Relaxed surfaces of CoPSe (Pbca)

Miller indices refer to the conventional cell with roughly a = 5.5 Å, b = 5.6 Å, c = 11.1 Å. A slab's termination, or an adsorbate's site, needn't be the most stable one. Unless it was free, the lattice is the bulk crystal's, which may come from another functional.

A (021) slab (32 Co, 32 P and 32 Se atoms), relaxed in PBEsol:
96
Lattice="5.5214 0 0 0 22.8208 0 0 0 25.9951" pbc="T T F"
Se 3.455 10.145 7.024
P 4.768 12.928 7.333
Se 2.121 20.05 7.303
Se 0.677 8.755 7.39
Co 0.002 10.997 7.655
Co 2.81 13.615 7.824
Se 0.702 14.591 8.023
P 2.023 11.655 8.105
Co 0.09 19.618 8.32
Co 2.748 8.314 8.352
P 0.862 17.751 8.775
P 1.942 6.445 8.86
P 3.501 19.274 8.93
P 4.794 7.877 9.044
Se 3.433 22.304 9.706
Co 0.077 5.953 9.752
Se 4.85 10.964 9.814
P 3.521 13.728 9.815
Co 2.698 17.427 9.825
P 4.708 2.218 9.904
Se 0.664 20.856 10.088
Se 2.09 9.423 10.195
Co 2.683 11.744 10.247
Co 5.508 0.317 10.31
Se 3.428 5.353 10.322
Co 5.477 14.547 10.367
Se 4.872 16.85 10.352
Co 2.844 3.064 10.48
P 2.028 1.04 10.722
Se 0.674 3.866 10.684
Se 2.119 15.345 10.818
Co 5.452 8.958 10.941
P 0.711 12.548 10.857
Co 2.819 20.321 10.889
P 0.764 7.015 11.463
P 1.983 18.432 11.538
P 4.8 19.95 11.793
P 3.486 8.546 11.856
Co 2.715 6.558 12.358
Co 0.048 17.979 12.405
Se 4.864 0.234 12.468
P 3.538 2.968 12.489
Se 3.393 11.659 12.509
P 4.791 14.417 12.466
Se 2.113 21.516 12.826
Co 2.698 1.012 12.898
Se 0.634 10.116 12.893
Co 5.485 3.791 13.045
Co 0.037 12.422 12.95
Se 4.887 6.097 13.102
Co 2.823 15.202 13.098
Se 3.408 17.518 13.169
P 0.73 1.796 13.529
Se 2.128 4.554 13.486
P 1.983 13.245 13.506
Se 0.657 15.979 13.527
Co 2.806 9.655 13.637
Co 5.473 21.055 13.59
P 2.036 7.667 14.139
P 0.721 19.084 14.202
P 4.758 9.198 14.532
P 3.539 20.602 14.457
P 4.81 3.665 15.138
Co 0.07 7.255 15.054
Co 2.703 18.713 15.106
Se 3.402 0.869 15.177
Se 4.847 12.347 15.311
P 3.494 15.174 15.273
Co 2.677 13.15 15.515
Co 0.044 1.666 15.628
Se 0.649 22.184 15.643
Co 2.838 4.47 15.748
Se 2.093 10.861 15.673
Co 0.014 15.897 15.685
Se 3.431 6.79 15.8
Se 4.857 18.178 15.907
P 0.813 13.995 16.091
P 2 2.485 16.18
Se 0.671 5.249 16.181
Co 5.445 10.261 16.243
Co 2.823 21.607 16.17
Se 2.089 16.73 16.289
P 0.727 8.336 16.951
P 3.579 9.769 17.135
P 2.02 19.761 17.065
P 4.659 21.283 17.22
Co 2.774 7.899 17.643
Co 5.431 19.416 17.675
P 3.498 4.558 17.89
Se 4.819 1.623 17.972
Co 2.712 2.599 18.171
Co 5.519 5.216 18.34
Se 4.844 7.458 18.605
P 0.754 3.285 18.662
Se 3.4 18.984 18.692
Se 2.067 6.068 18.971

A (212) slab (40 Co, 40 P and 40 Se atoms), relaxed in PBEsol:
120
Lattice="12.3635 0 0 -2.4658 12.2339 0 0 0 25.0796" pbc="T T F"
Se 7.654 9.296 6.852
Se 9.486 0.717 7.181
Co 0.858 8.538 7.332
P 5.372 9.282 7.562
P 5.35 7.07 7.676
Se 2.658 2.217 7.812
P -0.242 2.889 7.867
Se 10.792 4.803 7.859
Co 7.499 7.175 7.934
Se 9.779 7.587 7.873
Se 2.096 5.398 7.952
Co 9.819 9.911 8.062
P -2.242 12.026 8.1
P -0.41 9.991 8.188
Co -0.116 12.147 8.196
P 0.257 6.794 8.32
P 6.785 3.15 8.381
Co 4.02 10.65 8.441
Co 4.679 3.145 8.466
P 7.87 0.132 8.614
Se 2.73 8.742 8.586
Se 2.155 11.901 8.656
Co 11.182 1.187 8.91
Co 3.79 6.665 9.183
Co 6.253 10.412 9.217
Co 1.235 3.582 9.317
Se 7.673 5.245 9.334
P 4.667 4.737 9.839
Se 7.088 8.329 9.761
P 5.179 1.625 9.862
Co 7.363 1.75 10.023
Se 9.635 2.5 10.1
Co 9.95 4.852 10.092
P 10.194 7.044 10.141
P 9.617 10.073 10.214
Se 7.894 11.645 10.225
Se 2.045 0.329 10.414
P 0.317 1.905 10.375
P -0.23 4.878 10.368
Co 0.005 7.064 10.43
Se 0.21 9.449 10.376
Co 2.458 10.244 10.469
P 5.248 7.285 10.743
P 4.654 10.33 10.682
Se 2.928 3.654 10.988
Se 2.268 6.716 11.024
Co 6.143 5.359 11.269
Co 8.786 8.356 11.282
Co 3.797 1.505 11.548
Co -1.276 10.719 11.678
Se 7.652 0.132 11.755
Se 7 3.221 11.796
P 2.742 8.742 12.089
P 2.185 11.781 12.056
P 10.176 1.931 12.35
P 9.593 4.945 12.283
Co 4.922 8.841 12.281
Se 7.882 6.518 12.395
Se 7.212 9.62 12.503
Co 7.461 11.977 12.486
Co 0.005 1.988 12.593
Se 0.254 4.344 12.576
Se -0.416 7.447 12.685
P 9.653 12.034 12.73
Co 2.544 5.124 12.799
P 10.236 9.02 12.797
P 5.282 2.184 13.024
P 4.724 5.223 12.99
Se 2.28 1.598 13.324
Se 0.466 10.744 13.283
Co 8.742 3.246 13.401
Co 6.135 0.226 13.531
Co 11.043 5.609 13.798
Co 1.323 8.606 13.81
Se 5.198 7.249 14.056
Se 4.538 10.311 14.091
P 2.218 6.68 14.337
P 2.812 3.635 14.398
Co 5.008 3.721 14.611
Co 7.461 6.9 14.65
Se 7.887 1.402 14.665
Se 7.256 4.516 14.703
P 7.696 9.087 14.711
P 7.149 12.06 14.705
Se -0.427 2.32 14.854
P 10.212 3.891 14.866
P 9.635 6.921 14.939
Co 9.88 9.113 14.987
Se -2.169 11.464 14.979
Co 0.103 12.215 15.057
P 4.753 0.106 15.218
P 2.799 9.227 15.24
Se 0.378 5.635 15.319
Se -0.207 8.72 15.745
Co 6.231 10.382 15.762
Co 1.213 3.552 15.863
Co 3.676 7.299 15.897
Co 11.113 0.543 16.17
Se 5.311 2.064 16.424
P 2.062 1.599 16.465
Se 4.736 5.223 16.494
Co 3.446 3.315 16.639
Co 2.787 10.819 16.613
P 0.681 10.814 16.699
P 7.209 7.171 16.76
Co 7.582 1.817 16.883
P 7.876 3.974 16.891
P 9.708 1.939 16.98
Co 10.01 4.054 17.018
Co -0.033 6.79 17.145
Se 5.37 8.567 17.128
Se 10.05 6.377 17.207
Se 9.038 9.161 17.221
P 7.708 11.075 17.213
Se 4.808 11.747 17.267
P 2.116 6.895 17.404
P 2.094 4.682 17.517
Co 6.608 5.427 17.747
Se 0.446 1.014 17.899
Se -0.188 4.668 18.227
